Relaxed structures from a DFT study of interstitial N at the 30° Shockley partial in Ge (Fd-3m)

They can include metastable forms and reference structures, such as a clean host or a free molecule. Learned potentials proposed many of the starting structures, and made any amorphous part.

The defect in the perfect supercell (Ge576N, charge +1), relaxed in r2SCAN with forces of up to 0.15 eV/Å left:
577
Lattice="20.8635 -19.6703 0 20.8635 19.6703 0 0 0 16.0607" pbc="T T T"
Ge 20.861 -17.21 0
Ge 23.176 -16.396 0.001
Ge 16.222 -13.934 -0.001
Ge 23.168 -13.936 0.002
Ge 18.538 -13.114 0
Ge 25.482 -13.122 0.002
Ge 18.535 -10.654 -0.001
Ge 25.468 -10.659 0.008
Ge 27.78 -9.852 0.005
Ge 13.905 -9.835 -0.001
Ge 20.851 -9.836 0.001
Ge 20.85 -7.375 0
Ge 27.79 -7.383 0.007
Ge 16.224 -6.554 -0.001
Ge 23.165 -6.56 0.003
Ge 30.103 -6.563 0.011
Ge 23.177 -4.099 -0.001
Ge 30.136 -4.101 0
Ge 37.115 -4.09 -0.001
Ge 4.645 -3.28 0
Ge 11.594 -3.274 -0.001
Ge 18.543 -3.275 -0.001
Ge 25.496 -3.284 0.001
Ge 4.641 -0.82 0
Ge 11.593 -0.813 -0.002
Ge 18.544 -0.814 -0.002
Ge 25.498 -0.822 -0.001
Ge 32.453 -0.823 0.001
Ge 0.006 0.001 0
Ge 6.957 -0.002 0.001
Ge 13.909 0.01 -0.001
Ge 20.862 0.002 -0.001
Ge 27.816 -0.004 0.002
Ge 6.952 2.457 0
Ge 20.862 2.462 -0.002
Ge 27.817 2.457 -0.001
Ge 9.271 3.278 0.002
Ge 16.224 3.29 -0.001
Ge 23.18 3.278 0
Ge 30.134 3.274 -0.001
Ge 37.087 3.277 -0.001
Ge 9.266 5.738 -0.002
Ge 11.583 6.578 -0.001
Ge 18.543 6.563 -0.001
Ge 25.499 6.554 -0.001
Ge 32.452 6.554 -0.001
Ge 20.868 9.836 0.001
Ge 27.82 9.834 -0.001
Ge 14.03 12.337 0.047
Ge 20.892 12.296 0.002
Ge 16.327 13.123 0.036
Ge 23.203 13.113 0.001
Ge 23.193 15.573 -0.001
Ge 18.563 16.398 -0.001
Ge 19.7 -16.393 2.008
Ge 19.695 -13.934 2.008
Ge 26.654 -13.932 2.007
Ge 15.063 -13.114 2.007
Ge 22.011 -13.116 2.01
Ge 15.062 -10.654 2.006
Ge 22.004 -10.656 2.011
Ge 28.967 -10.652 2.005
Ge 10.431 -9.836 2.006
Ge 17.378 -9.834 2.008
Ge 24.317 -9.839 2.015
Ge 31.286 -9.832 2.01
Ge 10.437 -7.375 2.003
Ge 17.38 -7.373 2.007
Ge 24.319 -7.378 2.013
Ge 31.304 -7.37 2
Ge 12.75 -6.554 2.004
Ge 19.695 -6.555 2.009
Ge 26.635 -6.567 2.009
Ge 33.63 -6.55 2.007
Ge 5.805 -4.097 2.007
Ge 12.752 -4.093 2.005
Ge 19.701 -4.094 2.006
Ge 26.659 -4.104 2.005
Ge 33.619 -4.093 2.007
Ge 8.12 -3.278 2.007
Ge 15.067 -3.272 2.006
Ge 22.019 -3.279 2.008
Ge 28.979 -3.282 2.008
Ge 35.94 -3.28 2.004
Ge 1.166 -0.817 2.007
Ge 8.118 -0.818 2.008
Ge 15.067 -0.811 2.005
Ge 22.021 -0.818 2.006
Ge 28.976 -0.821 2.009
Ge 35.934 -0.82 2.004
Ge 3.482 0 2.008
Ge 10.434 0.002 2.008
Ge 17.384 0.008 2.006
Ge 24.339 -0.003 2.007
Ge 31.294 -0.001 2.008
Ge 38.251 -0.001 2.006
Ge 3.477 2.46 2.007
Ge 10.432 2.463 2.008
Ge 17.383 2.468 2.006
Ge 24.34 2.458 2.006
Ge 31.293 2.459 2.007
Ge 38.247 2.458 2.006
Ge 5.793 3.278 2.008
Ge 12.747 3.288 2.007
Ge 19.702 3.283 2.007
Ge 26.657 3.275 2.008
Ge 33.611 3.274 2.006
Ge 12.744 5.749 2.003
Ge 19.703 5.743 2.005
Ge 26.659 5.736 2.006
Ge 33.611 5.735 2.006
Ge 8.107 6.558 2.007
Ge 15.062 6.573 2.006
Ge 22.022 6.557 2.007
Ge 28.976 6.554 2.006
Ge 15.047 9.035 1.988
Ge 22.027 9.017 2.006
Ge 28.979 9.015 2.005
Ge 17.38 9.837 2.005
Ge 24.345 9.833 2.008
Ge 17.453 12.295 2.031
Ge 24.358 12.294 2.008
Ge 19.754 13.115 2.023
Ge 26.672 13.113 2.008
Ge 19.72 15.575 2.008
Ge 22.034 16.393 2.008
Ge 20.862 -17.211 4.014
Ge 23.179 -16.392 4.015
Ge 16.221 -13.933 4.014
Ge 23.177 -13.932 4.015
Ge 18.537 -13.114 4.016
Ge 25.494 -13.113 4.016
Ge 11.588 -10.655 4.013
Ge 18.534 -10.654 4.016
Ge 25.493 -10.652 4.015
Ge 13.903 -9.834 4.013
Ge 20.849 -9.835 4.018
Ge 27.812 -9.835 4.016
Ge 13.904 -7.374 4.012
Ge 20.851 -7.375 4.017
Ge 27.822 -7.374 4.007
Ge 9.283 -6.556 4.012
Ge 16.217 -6.553 4.012
Ge 23.168 -6.558 4.019
Ge 30.147 -6.56 4.016
Ge 9.28 -4.095 4.013
Ge 16.224 -4.092 4.013
Ge 23.179 -4.097 4.014
Ge 30.139 -4.099 4.015
Ge 37.097 -4.098 4.013
Ge 4.646 -3.277 4.015
Ge 11.595 -3.275 4.014
Ge 18.541 -3.273 4.014
Ge 25.499 -3.283 4.014
Ge 32.458 -3.28 4.017
Ge 4.643 -0.817 4.014
Ge 11.594 -0.814 4.014
Ge 18.543 -0.813 4.013
Ge 25.499 -0.822 4.014
Ge 32.455 -0.82 4.015
Ge 39.412 -0.82 4.013
Ge 0.002 -0.001 4.015
Ge 6.959 0.003 4.015
Ge 13.909 0.008 4.015
Ge 20.861 0.002 4.014
Ge 27.817 -0.003 4.016
Ge 34.773 -0.004 4.014
Ge 6.956 2.463 4.015
Ge 13.908 2.469 4.014
Ge 20.862 2.462 4.013
Ge 27.817 2.458 4.015
Ge 34.77 2.457 4.014
Ge 9.273 3.283 4.016
Ge 16.224 3.289 4.015
Ge 23.18 3.277 4.014
Ge 30.134 3.276 4.016
Ge 37.087 3.277 4.015
Ge 9.271 5.745 4.015
Ge 16.222 5.75 4.012
Ge 23.182 5.737 4.013
Ge 30.134 5.737 4.014
Ge 11.589 6.566 4.016
Ge 18.544 6.559 4.015
Ge 25.5 6.554 4.014
Ge 32.451 6.554 4.014
Ge 11.586 9.027 4.019
Ge 18.543 9.019 4.011
Ge 25.505 9.014 4.013
Ge 13.908 9.841 4.016
Ge 20.865 9.834 4.014
Ge 27.821 9.833 4.014
Ge 13.912 12.301 4.018
Ge 20.898 12.294 4.024
Ge 27.835 12.294 4.01
Ge 16.238 13.113 4.01
Ge 23.209 13.113 4.021
Ge 23.195 15.574 4.014
Ge 18.552 16.39 4.014
Ge 19.701 -16.392 6.022
Ge 19.699 -13.933 6.021
Ge 26.657 -13.928 6.022
Ge 15.061 -13.114 6.021
Ge 22.016 -13.114 6.022
Ge 15.059 -10.654 6.021
Ge 22.014 -10.653 6.021
Ge 28.974 -10.648 6.025
Ge 10.431 -9.836 6.022
Ge 17.373 -9.834 6.021
Ge 24.332 -9.836 6.023
Ge 31.294 -9.83 6.032
Ge 10.437 -7.375 6.021
Ge 17.371 -7.373 6.018
Ge 24.339 -7.375 6.019
Ge 31.297 -7.369 6.035
Ge 12.75 -6.555 6.022
Ge 19.683 -6.554 6.016
Ge 26.663 -6.561 6.02
Ge 33.622 -6.558 6.034
Ge 5.808 -4.096 6.02
Ge 12.752 -4.094 6.021
Ge 19.699 -4.093 6.02
Ge 26.66 -4.099 6.021
Ge 33.616 -4.097 6.026
Ge 8.122 -3.275 6.021
Ge 15.067 -3.272 6.022
Ge 22.017 -3.276 6.021
Ge 28.979 -3.284 6.025
Ge 35.936 -3.282 6.023
Ge 1.164 -0.818 6.021
Ge 8.12 -0.815 6.021
Ge 15.068 -0.811 6.022
Ge 22.019 -0.816 6.021
Ge 28.978 -0.822 6.023
Ge 35.934 -0.821 6.021
Ge 3.481 0.001 6.022
Ge 10.435 0.006 6.022
Ge 17.384 0.007 6.023
Ge 24.338 -0.002 6.021
Ge 31.295 -0.004 6.024
Ge 38.251 -0.002 6.022
Ge 3.478 2.462 6.021
Ge 10.433 2.467 6.023
Ge 17.383 2.468 6.022
Ge 24.339 2.459 6.021
Ge 31.293 2.457 6.022
Ge 38.248 2.458 6.021
Ge 5.795 3.281 6.023
Ge 12.749 3.289 6.024
Ge 19.703 3.28 6.022
Ge 26.657 3.276 6.023
Ge 33.61 3.275 6.022
Ge 19.705 5.739 6.02
Ge 26.658 5.737 6.022
Ge 33.609 5.736 6.021
Ge 12.747 5.75 6.026
Ge 8.111 6.561 6.024
Ge 15.066 6.566 6.025
Ge 22.023 6.554 6.022
Ge 28.975 6.555 6.022
Ge 15.064 9.027 6.028
Ge 22.027 9.014 6.019
Ge 28.979 9.015 6.021
Ge 17.386 9.838 6.023
Ge 24.346 9.832 6.021
Ge 17.395 12.298 6.017
Ge 24.377 12.293 6.015
Ge 19.718 13.113 6.019
Ge 26.685 13.114 6.019
Ge 19.715 15.573 6.02
Ge 22.032 16.392 6.021
Ge 20.863 -17.211 8.028
Ge 23.179 -16.392 8.029
Ge 16.22 -13.934 8.027
Ge 23.177 -13.932 8.029
Ge 18.535 -13.115 8.028
Ge 25.494 -13.113 8.031
Ge 11.589 -10.655 8.029
Ge 18.532 -10.655 8.026
Ge 25.492 -10.652 8.029
Ge 13.903 -9.835 8.03
Ge 20.846 -9.836 8.025
Ge 27.811 -9.834 8.034
Ge 13.907 -7.374 8.029
Ge 20.839 -7.375 8.017
Ge 27.823 -7.373 8.03
Ge 9.281 -6.556 8.03
Ge 16.221 -6.553 8.03
Ge 23.149 -6.557 8.011
Ge 9.28 -4.095 8.028
Ge 16.225 -4.092 8.029
Ge 23.175 -4.097 8.026
Ge 30.139 -4.102 8.034
Ge 37.099 -4.098 8.029
Ge 4.648 -3.276 8.027
Ge 11.595 -3.275 8.03
Ge 18.542 -3.274 8.029
Ge 25.496 -3.281 8.028
Ge 32.457 -3.282 8.038
Ge 4.645 -0.816 8.027
Ge 11.595 -0.814 8.029
Ge 18.543 -0.813 8.029
Ge 25.497 -0.82 8.028
Ge 32.455 -0.821 8.031
Ge 39.413 -0.819 8.028
Ge 0.003 0 8.029
Ge 6.96 0.003 8.029
Ge 13.909 0.009 8.031
Ge 20.861 0.002 8.03
Ge 27.816 -0.004 8.03
Ge 34.773 -0.004 8.031
Ge 6.957 2.464 8.029
Ge 13.908 2.47 8.032
Ge 20.862 2.462 8.03
Ge 27.816 2.458 8.029
Ge 34.77 2.456 8.028
Ge 9.273 3.285 8.031
Ge 16.225 3.288 8.032
Ge 23.18 3.277 8.03
Ge 30.133 3.275 8.03
Ge 37.086 3.277 8.029
Ge 9.272 5.747 8.033
Ge 16.224 5.75 8.033
Ge 23.182 5.737 8.029
Ge 30.134 5.736 8.029
Ge 11.589 6.569 8.037
Ge 18.546 6.559 8.029
Ge 25.499 6.554 8.03
Ge 32.451 6.554 8.03
Ge 11.587 9.032 8.046
Ge 18.548 9.018 8.028
Ge 25.504 9.015 8.028
Ge 13.91 9.843 8.045
Ge 20.87 9.834 8.027
Ge 27.82 9.834 8.029
Ge 13.909 12.304 8.05
Ge 20.917 12.294 8.001
Ge 27.832 12.294 8.03
Ge 16.24 13.112 8.028
Ge 23.221 13.115 8.014
Ge 23.198 15.575 8.025
Ge 18.554 16.391 8.028
Ge 30.154 -6.563 8.061
Ge 19.699 -16.394 10.036
Ge 19.694 -13.935 10.034
Ge 26.654 -13.931 10.037
Ge 15.062 -13.115 10.037
Ge 22.008 -13.118 10.034
Ge 15.062 -10.655 10.036
Ge 22.001 -10.658 10.031
Ge 28.968 -10.648 10.045
Ge 10.431 -9.836 10.037
Ge 17.378 -9.835 10.036
Ge 24.312 -9.841 10.03
Ge 10.437 -7.375 10.037
Ge 17.38 -7.374 10.035
Ge 24.289 -7.381 10.013
Ge 12.751 -6.554 10.038
Ge 19.695 -6.555 10.035
Ge 26.59 -6.565 9.999
Ge 5.805 -4.096 10.035
Ge 12.753 -4.093 10.037
Ge 19.7 -4.095 10.035
Ge 26.652 -4.103 10.035
Ge 33.622 -4.097 10.043
Ge 8.12 -3.277 10.036
Ge 15.068 -3.272 10.038
Ge 22.018 -3.279 10.036
Ge 28.975 -3.285 10.041
Ge 35.942 -3.28 10.04
Ge 1.169 -0.815 10.034
Ge 8.119 -0.816 10.035
Ge 15.068 -0.811 10.038
Ge 22.02 -0.818 10.036
Ge 28.974 -0.822 10.037
Ge 35.935 -0.821 10.037
Ge 3.484 0.002 10.035
Ge 10.435 0.004 10.037
Ge 17.385 0.007 10.038
Ge 24.339 -0.003 10.037
Ge 31.293 -0.005 10.04
Ge 38.252 -0.001 10.037
Ge 3.478 2.462 10.036
Ge 10.433 2.465 10.037
Ge 17.384 2.468 10.039
Ge 24.339 2.458 10.037
Ge 31.292 2.456 10.036
Ge 38.247 2.458 10.035
Ge 5.794 3.28 10.037
Ge 12.748 3.292 10.041
Ge 19.703 3.282 10.038
Ge 26.657 3.275 10.038
Ge 33.61 3.273 10.038
Ge 19.703 5.742 10.038
Ge 26.659 5.736 10.037
Ge 33.61 5.735 10.036
Ge 12.745 5.754 10.047
Ge 8.107 6.56 10.041
Ge 15.064 6.575 10.041
Ge 22.022 6.557 10.037
Ge 28.975 6.554 10.038
Ge 22.028 9.017 10.035
Ge 28.978 9.015 10.037
Ge 17.388 9.836 10.036
Ge 24.345 9.834 10.036
Ge 17.496 12.293 9.974
Ge 24.358 12.295 10.033
Ge 19.784 13.118 10.003
Ge 26.671 13.113 10.036
Ge 19.726 15.578 10.031
Ge 22.039 16.396 10.033
Ge 31.286 -9.823 10.058
Ge 31.301 -7.364 10.092
Ge 33.639 -6.553 10.08
Ge 15.053 9.038 10.069
Ge 20.862 -17.209 12.042
Ge 23.176 -16.396 12.044
Ge 16.221 -13.935 12.043
Ge 23.166 -13.938 12.041
Ge 18.537 -13.115 12.044
Ge 25.479 -13.127 12.043
Ge 11.589 -10.655 12.044
Ge 18.535 -10.655 12.043
Ge 25.463 -10.666 12.036
Ge 27.77 -9.855 12.042
Ge 13.905 -9.835 12.045
Ge 20.85 -9.837 12.044
Ge 13.909 -7.374 12.044
Ge 20.851 -7.376 12.043
Ge 27.707 -7.388 12
Ge 9.278 -6.556 12.045
Ge 16.223 -6.554 12.044
Ge 23.166 -6.56 12.042
Ge 29.988 -6.567 12.019
Ge 9.278 -4.094 12.044
Ge 16.226 -4.093 12.044
Ge 23.176 -4.099 12.043
Ge 37.13 -4.085 12.038
Ge 4.645 -3.279 12.043
Ge 11.594 -3.274 12.045
Ge 18.543 -3.275 12.045
Ge 25.495 -3.284 12.044
Ge 4.641 -0.818 12.043
Ge 11.594 -0.812 12.044
Ge 18.544 -0.814 12.044
Ge 25.498 -0.822 12.044
Ge 32.448 -0.835 12.045
Ge 39.424 -0.808 12.041
Ge 0.01 0.004 12.043
Ge 6.958 0 12.043
Ge 13.909 0.009 12.046
Ge 20.862 0.002 12.045
Ge 27.816 -0.005 12.046
Ge 34.77 -0.011 12.047
Ge 6.954 2.46 12.043
Ge 13.908 2.471 12.046
Ge 20.862 2.462 12.045
Ge 27.817 2.457 12.044
Ge 34.769 2.451 12.044
Ge 9.272 3.282 12.044
Ge 16.225 3.29 12.047
Ge 23.18 3.278 12.045
Ge 30.134 3.274 12.046
Ge 37.086 3.274 12.044
Ge 9.273 5.743 12.044
Ge 23.181 5.738 12.044
Ge 30.135 5.735 12.044
Ge 16.222 5.752 12.047
Ge 11.585 6.602 12.047
Ge 18.543 6.563 12.046
Ge 25.499 6.555 12.045
Ge 32.451 6.554 12.045
Ge 18.549 9.024 12.044
Ge 25.503 9.016 12.044
Ge 20.869 9.836 12.043
Ge 27.82 9.834 12.045
Ge 14.131 12.347 11.975
Ge 20.891 12.296 12.039
Ge 27.827 12.295 12.043
Ge 16.405 13.133 11.972
Ge 23.203 13.113 12.043
Ge 23.193 15.574 12.042
Ge 18.572 16.407 12.042
Ge 30.122 -4.108 12.052
Ge 32.451 -3.297 12.054
Ge 11.566 9.077 12.088
Ge 13.895 9.901 12.076
N 32.696 -7.658 13.577
Ge 30.973 -7.556 14.007
Ge 33.982 -6.507 14.013
Ge 35.958 -3.262 14.05
Ge 35.955 -0.811 14.049
Ge 12.741 5.759 14.048
Ge 17.433 12.306 14.047
Ge 19.705 -16.388 14.052
Ge 26.606 -13.987 14.052
Ge 19.699 -13.93 14.052
Ge 15.063 -13.115 14.052
Ge 22.014 -13.114 14.053
Ge 28.844 -10.778 14.055
Ge 15.063 -10.655 14.051
Ge 22.008 -10.654 14.052
Ge 31.114 -9.975 14.071
Ge 10.431 -9.836 14.052
Ge 17.378 -9.835 14.053
Ge 24.322 -9.84 14.053
Ge 10.436 -7.375 14.051
Ge 17.38 -7.374 14.051
Ge 24.32 -7.379 14.054
Ge 12.751 -6.554 14.052
Ge 19.695 -6.556 14.052
Ge 26.632 -6.566 14.053
Ge 5.804 -4.095 14.051
Ge 12.752 -4.093 14.051
Ge 19.701 -4.095 14.051
Ge 26.652 -4.104 14.052
Ge 33.645 -4.079 14.057
Ge 8.119 -3.276 14.052
Ge 15.068 -3.273 14.052
Ge 22.019 -3.279 14.053
Ge 28.97 -3.283 14.058
Ge 1.159 -0.826 14.051
Ge 8.118 -0.815 14.052
Ge 15.068 -0.812 14.052
Ge 22.021 -0.819 14.052
Ge 28.975 -0.822 14.054
Ge 3.472 -0.017 14.053
Ge 10.434 0.006 14.053
Ge 17.385 0.007 14.053
Ge 24.339 -0.003 14.053
Ge 31.294 -0.007 14.053
Ge 38.265 0.012 14.051
Ge 3.457 2.437 14.052
Ge 10.433 2.468 14.052
Ge 17.384 2.468 14.052
Ge 24.339 2.458 14.052
Ge 31.294 2.454 14.052
Ge 38.254 2.467 14.052
Ge 5.769 3.237 14.053
Ge 12.747 3.295 14.053
Ge 19.702 3.283 14.053
Ge 26.657 3.275 14.053
Ge 33.611 3.273 14.052
Ge 19.703 5.743 14.052
Ge 26.658 5.736 14.051
Ge 33.611 5.735 14.051
Ge 8.048 6.462 14.05
Ge 15.061 6.578 14.054
Ge 22.022 6.558 14.053
Ge 28.975 6.554 14.052
Ge 15.066 9.041 14.053
Ge 22.026 9.018 14.052
Ge 28.978 9.015 14.051
Ge 17.39 9.846 14.053
Ge 24.345 9.834 14.052
Ge 24.357 12.295 14.051
Ge 19.741 13.114 14.054
Ge 26.671 13.114 14.052
Ge 19.719 15.573 14.05
Ge 22.032 16.387 14.052
Ge 11.557 9.043 16.044
Ge 13.887 9.877 16.043
Ge 11.59 -10.655 16.059
Ge 13.909 -7.374 16.058
Ge 9.278 -6.556 16.059
Ge 9.278 -4.094 16.059
Ge 16.226 -4.093 16.059
Ge 32.459 -3.282 16.059
Ge 39.418 -0.814 16.059
Ge 34.775 -0.007 16.056
Ge 13.907 2.472 16.058
Ge 34.771 2.454 16.058
Ge 23.181 5.738 16.059
Ge 30.135 5.735 16.059
Ge 16.222 5.751 16.058
Ge 18.548 9.024 16.059
Ge 25.503 9.015 16.059
Ge 27.827 12.295 16.059
